Relaxed point defects in N6Pm8Al3 (P-3m1)

Each is one defect in a periodic cell, named by the atoms that it adds and removes. Nearby atoms may have rearranged, and its site needn't be the most stable one. Unless it was free, the lattice is the bulk crystal's, which may come from another functional.

One Al vacancy (Al35N72Pm96), relaxed in r2SCAN:
203
Lattice="-10.8975 -6.2917 0 10.8975 -6.2917 0 0 0 27.7058" pbc="T T T"
N -5.457 -9.407 0.019
N -1.824 -9.446 0.002
N 1.823 -9.441 0.012
N -3.638 -6.289 0.011
N 0.004 -6.281 0.002
N 3.63 -6.285 0.005
N 7.26 -6.289 0.008
N 10.89 -6.293 0.005
N -1.846 -3.154 0.019
N 1.811 -3.143 0.008
Pm -0.004 -10.463 1.336
Pm -5.461 -7.351 1.327
Pm -1.78 -7.361 1.338
Pm 5.471 -7.373 1.342
Pm -9.042 -7.343 1.342
Pm 1.794 -7.349 1.336
Pm -3.63 -4.178 1.327
Pm 3.633 -4.161 1.339
Pm -1.845 -1.066 1.339
Pm 3.588 -10.461 1.576
Pm -0.004 -4.19 1.644
Pm 7.259 -4.193 1.644
Al -1.412 -9.2 4.014
Al 1.352 -9.169 4.011
Al -5.869 -9.145 4.01
Al 3.66 -7.909 3.965
Al -3.634 -7.818 3.964
Al 7.228 -6.872 4.012
Al -0.004 -6.76 4.014
Al -7.106 -6.638 4.002
Al -9.483 -5.507 3.965
Al -2.311 -5.527 3.964
Al 2.254 -5.459 3.967
Al 5.019 -5.47 3.965
Al 9.487 -5.514 3.967
Al -5.069 -3.11 4.002
Al -2.28 -2.929 4.01
Al 2.301 -2.824 4.012
Al -0.019 -1.611 3.965
Pm 0.006 -4.189 6.441
Pm 7.263 -4.202 6.441
Pm 3.589 -10.461 6.48
Pm -0.008 -10.491 6.677
Pm -5.442 -7.352 6.679
Pm 5.448 -7.36 6.664
Pm -9.065 -7.33 6.664
Pm -1.817 -7.34 6.68
Pm 1.816 -7.331 6.677
Pm -3.619 -4.194 6.679
Pm 3.638 -4.205 6.672
Pm -1.804 -1.048 6.672
N -5.475 -5.228 7.821
N 1.831 -11.519 7.908
N -7.246 -8.387 7.919
N -3.633 -8.412 7.902
N 0.013 -8.396 7.929
N 3.627 -8.41 7.908
N -1.796 -5.231 7.902
N 1.797 -5.228 7.905
N 5.467 -5.246 7.9
N 9.059 -5.234 7.905
N -3.624 -2.115 7.919
N 0.012 -2.112 7.9
Pm -1.832 -9.451 9.507
Pm 1.824 -9.442 9.516
Pm 5.435 -9.441 9.513
Pm -7.269 -6.278 9.513
Pm 0.004 -6.271 9.507
Pm 7.267 -6.275 9.5
Pm -1.795 -3.153 9.506
Pm 1.803 -3.156 9.5
Pm 5.466 -3.16 9.506
Pm -3.621 -6.298 9.558
Pm 3.636 -6.292 9.553
Pm 0.002 -0.003 9.553
N 0 -10.49 10.883
N -9.075 -7.334 10.874
N -5.443 -7.335 10.874
N -1.824 -7.336 10.876
N 1.819 -7.338 10.883
N 5.446 -7.349 10.874
N -7.255 -4.2 10.877
N -3.634 -4.202 10.874
N 0.004 -4.194 10.88
N 3.636 -4.198 10.881
N 7.266 -4.198 10.88
N -1.812 -1.05 10.881
Pm -3.631 -8.394 12.416
Pm -0.001 -8.389 12.398
Pm 3.633 -8.391 12.417
Pm -9.079 -5.242 12.417
Pm -5.45 -5.242 12.413
Pm -1.811 -5.241 12.416
Pm 1.815 -5.242 12.413
Pm 5.454 -5.242 12.413
Pm 9.08 -5.243 12.413
Pm -3.629 -2.097 12.395
Pm 0.002 -2.102 12.413
Pm 3.634 -2.1 12.395
N -1.817 -9.438 13.853
N 1.818 -9.438 13.851
N -7.264 -6.292 13.853
N -3.631 -6.293 13.851
N 0 -6.291 13.853
N 3.635 -6.294 13.851
N 7.266 -6.294 13.852
N -5.448 -3.147 13.853
N -1.815 -3.146 13.851
N 1.819 -3.145 13.852
N 5.45 -3.147 13.851
N 0.003 -0.001 13.851
Pm -0.001 -10.482 15.294
Pm -5.451 -7.343 15.293
Pm -1.813 -7.342 15.294
Pm 1.812 -7.342 15.294
Pm 5.453 -7.343 15.293
Pm -7.265 -4.195 15.312
Pm -3.632 -4.191 15.293
Pm 0.001 -4.195 15.312
Pm 3.634 -4.192 15.293
Pm 7.266 -4.195 15.312
Pm -1.818 -1.051 15.293
Pm 1.821 -1.051 15.293
N -3.632 -8.385 16.826
N 0.001 -8.389 16.823
N 3.633 -8.385 16.826
N -9.084 -5.245 16.826
N -5.446 -5.245 16.826
N -1.819 -5.245 16.826
N 1.821 -5.245 16.825
N 5.446 -5.245 16.825
N 9.085 -5.246 16.825
N -3.632 -2.097 16.824
N 0.001 -2.093 16.825
N 3.633 -2.098 16.824
Pm -1.801 -9.429 18.203
Pm 1.8 -9.428 18.203
Pm -7.265 -6.309 18.201
Pm -3.632 -6.292 18.151
Pm 0 -6.309 18.203
Pm 3.632 -6.292 18.151
Pm 7.265 -6.309 18.201
Pm -5.434 -3.137 18.201
Pm -1.831 -3.138 18.201
Pm 1.832 -3.137 18.201
Pm 5.434 -3.137 18.201
Pm 0 0 18.151
N -0.001 -10.466 19.803
N -5.467 -7.351 19.803
N -1.799 -7.35 19.804
N 5.466 -7.35 19.805
N 1.799 -7.349 19.803
N -7.265 -4.194 19.779
N -3.632 -4.174 19.803
N -0.001 -4.194 19.779
N 3.633 -4.173 19.805
N 7.264 -4.194 19.779
N -1.834 -1.059 19.805
N 1.834 -1.059 19.805
Pm 1.811 -11.536 21.033
Pm -3.633 -8.385 21.033
Pm 3.631 -8.384 21.033
Pm -5.445 -5.245 21.031
Pm -1.82 -5.244 21.033
Pm 1.819 -5.245 21.032
Pm 5.445 -5.245 21.032
Pm 9.084 -5.245 21.032
Pm 0 -2.093 21.032
Pm -0.002 -8.388 21.266
Pm -3.634 -2.097 21.265
Pm 3.632 -2.096 21.265
Al -0.003 -10.982 23.736
Al -2.248 -9.686 23.695
Al 2.248 -9.687 23.7
Al 5.015 -9.684 23.689
Al -5.022 -7.094 23.733
Al -2.25 -7.09 23.742
Al 2.244 -7.09 23.736
Al 5.02 -7.087 23.742
Al -7.268 -5.793 23.689
Al -0.001 -5.793 23.695
Al 7.265 -5.789 23.699
Al -3.633 -4.687 23.733
Al 3.633 -4.69 23.74
Al -1.381 -3.396 23.702
Al 1.381 -3.397 23.699
Al 5.883 -3.397 23.702
Al -1.387 -0.801 23.74
Al 1.383 -0.804 23.742
Pm -7.268 -8.381 26.073
Pm 0.001 -8.39 26.066
Pm 7.257 -8.39 26.073
Pm -5.472 -5.23 26.348
Pm -3.628 -8.417 26.369
Pm 3.632 -8.406 26.359
Pm -9.067 -5.235 26.359
Pm -1.79 -5.233 26.369
Pm 1.791 -5.224 26.372
Pm 5.471 -5.225 26.38
Pm 9.052 -5.231 26.372
Pm -0.005 -2.125 26.38
N -7.261 -6.282 27.694
N -5.455 -3.155 27.694
